Relaxed crystal structures

PtSe2 (P-3m1), relaxed in HSE06+D3:
{"group": "P-3m1", "cell": {"a": 3.719, "c": 4.77}, "sites": [["Pt", "1a", 0, 0, 0], ["Se", "2d", "1/3", "2/3", 0.2648]]}
